Relaxed structures: Ia-3 Lu2O3(110) on Fm-3m CaS(100)

2 cells of Lu2O3(110) on 9 of CaS(100), with [1-1-1] along [01-3]; the film is strained by +2.0% and −3.9% in the plane and +0.9% along its normal. The learned potential PET-MAD placed the film on the substrate, for up to three pairs of terminations. DFT then relaxed up to 6 Å on each side of the interface, with the rest of the substrate held and the rest of the film rigid, and the same atoms of each slab alone.

The strained slab of Ia-3 Lu2O3(110) alone (80 Lu and 120 O atoms), relaxed in r2SCAN+rVV10:
200
Lattice="4.0193 8.0386 0 -16.0772 4.0193 0 0 0 30.24" pbc="T T F"
O -1.119 1.254 6.715
O -7.148 7.283 6.715
Lu -5.526 1.632 6.804
O -2.275 4.461 6.758
Lu -11.555 7.661 6.804
O -8.304 10.49 6.758
O -6.713 3.364 6.875
O -10.07 6.167 6.869
O -0.021 8.176 6.869
O -12.742 9.393 6.875
Lu -11.362 4.387 7.025
Lu -6.311 5.419 6.993
Lu -1.314 6.396 7.025
Lu -12.34 11.448 6.993
O -9.696 3.188 7.077
O 0.352 5.198 7.077
O -12.797 6.089 7.133
O -2.749 8.098 7.133
Lu -0.556 3.245 7.198
Lu -6.585 9.274 7.198
Lu -2.731 0.963 8.31
O -14.832 3.727 8.33
O -4.784 5.736 8.33
Lu -8.759 6.992 8.31
O -4.441 2.398 8.428
O -10.469 8.427 8.428
Lu -8.233 3.195 8.553
Lu 1.815 5.204 8.553
O 1.068 3.155 8.662
Lu -3.227 4.262 8.658
O -7.497 5.31 8.689
O 2.551 7.319 8.689
O -4.96 9.184 8.662
Lu -9.256 10.291 8.658
O -1.658 2.821 8.993
O -12.068 4.079 9.009
Lu -13.745 5.534 8.977
O -2.02 6.089 9.009
Lu -3.697 7.544 8.977
O -7.687 8.85 8.993
O -9.606 3.212 10.334
O 0.442 5.222 10.334
Lu -5.972 5.296 10.274
O -9.623 6.481 10.309
O 0.425 8.491 10.309
Lu -12.001 11.325 10.274
O -6.863 3.247 10.383
O -12.892 9.276 10.383
Lu -5.111 2.071 10.496
Lu -0.127 3.13 10.525
Lu -11.14 8.1 10.496
Lu -6.156 9.159 10.525
O -4.209 4.149 10.645
O -12.504 6.385 10.604
O -2.455 8.395 10.604
O -10.238 10.178 10.645
O -15.148 5.247 10.707
O -5.1 7.256 10.707
Lu -10.972 4.77 10.756
Lu -0.924 6.779 10.756
O -1.647 2.657 11.999
O -7.676 8.686 11.999
Lu -8.202 3.454 12.081
O -7.027 5.416 12.111
Lu 1.846 5.464 12.081
O 3.022 7.426 12.111
O -12.44 4.01 12.205
O -2.392 6.02 12.205
Lu -2.693 0.736 12.32
Lu -13.747 5.76 12.322
Lu -8.722 6.765 12.32
Lu -3.699 7.77 12.322
O 1.021 3.494 12.44
O -5.008 9.523 12.44
O -4.388 2.085 12.531
O -10.417 8.114 12.531
Lu -3.212 4.048 12.56
O -9.767 4.841 12.644
O 0.281 6.851 12.644
Lu -9.24 10.077 12.56
Lu -0.421 2.74 13.896
Lu -6.45 8.769 13.896
O -7.226 3.356 14.013
O -12.365 6.264 13.957
O -2.317 8.274 13.957
O -13.255 9.384 14.013
Lu -11.286 4.39 14.132
O -14.984 5.126 14.057
Lu -1.237 6.4 14.132
O -4.936 7.136 14.057
Lu -6.308 5.424 14.17
Lu -12.337 11.453 14.17
O -1.774 1.04 14.322
O -4.555 4.258 14.253
O -1.789 4.294 14.297
O -7.803 7.069 14.322
O -10.584 10.287 14.253
O -7.818 10.323 14.297
Lu -5.455 2.178 14.403
Lu -11.484 8.207 14.403
O -9.787 4.738 15.648
O 0.261 6.748 15.648
O 0.606 3.421 15.707
Lu -13.78 5.994 15.699
Lu -3.732 8.004 15.699
O -5.423 9.45 15.707
O -3.92 2.17 15.935
O -9.949 8.199 15.935
Lu -8.22 3.25 15.975
O -12.522 4.332 16.015
Lu -3.197 4.258 15.975
Lu 1.829 5.26 15.975
O -2.474 6.342 16.015
Lu -9.226 10.287 15.975
O -6.998 5.087 16.242
Lu -8.688 6.537 16.248
O 3.05 7.097 16.242
Lu 1.36 8.546 16.248
O -6.653 1.761 16.303
O -12.682 7.79 16.303
Lu -10.984 4.323 17.546
Lu -0.936 6.333 17.546
O -14.668 5.454 17.627
O -4.62 7.464 17.627
O -4.603 4.211 17.655
O -1.836 4.248 17.695
O -10.632 10.24 17.655
O -7.865 10.277 17.695
Lu -5.153 2.109 17.819
Lu -0.082 3.083 17.779
Lu -11.182 8.138 17.819
Lu -6.111 9.112 17.779
O -1.456 1.371 17.896
O -9.216 3.147 17.937
O 0.833 5.157 17.937
O -7.485 7.4 17.896
O -10.103 6.262 17.993
O -0.054 8.271 17.993
Lu -5.971 5.766 18.054
Lu -12 11.795 18.054
O -12.707 7.696 19.299
O -2.659 9.706 19.299
O -12.042 4.422 19.427
Lu -3.171 4.471 19.414
O -1.994 6.431 19.427
Lu -9.2 10.5 19.414
O -7.421 5.015 19.531
O 2.628 7.025 19.531
Lu -2.677 0.74 19.644
Lu -13.764 5.761 19.632
Lu -8.706 6.769 19.644
Lu -3.716 7.771 19.632
O -3.985 2.495 19.741
O -10.014 8.524 19.741
Lu -8.24 3.034 19.857
O 0.607 3.083 19.891
Lu 1.809 5.043 19.857
O -5.422 9.112 19.891
O -14.816 3.831 19.993
O -4.767 5.84 19.993
Lu -5.394 1.761 21.235
Lu -11.423 7.79 21.235
O -1.311 1.257 21.338
O -2.159 4.361 21.341
O -9.965 6.149 21.341
O -7.34 7.286 21.338
O 0.083 8.158 21.341
O -8.188 10.389 21.341
Lu -11.304 4.436 21.522
Lu -1.256 6.446 21.522
O -9.551 3.226 21.628
O -6.827 3.3 21.627
O 0.497 5.235 21.628
Lu -6.275 5.417 21.594
O -12.834 6.074 21.614
O -2.786 8.084 21.614
O -12.856 9.329 21.627
Lu -12.304 11.446 21.594
Lu -0.376 3.166 21.95
Lu -6.405 9.195 21.95
Lu -2.69 1.067 23.005
O -4.377 2.471 22.959
O -14.778 3.813 22.987
O -4.73 5.822 22.987
Lu -8.719 7.096 23.005
O -10.406 8.5 22.959
Lu -8.189 3.268 23.175
Lu -3.148 4.266 23.213
Lu 1.859 5.278 23.175
Lu -9.177 10.295 23.213
O -7.758 5.279 23.41
Lu -13.683 5.482 23.421
O 2.29 7.289 23.41
Lu -3.635 7.492 23.421
O 1.288 3.257 23.48
O -12.031 4.161 23.544
O -1.983 6.171 23.544
O -4.741 9.286 23.48
O -1.684 2.8 23.62
O -7.713 8.828 23.62
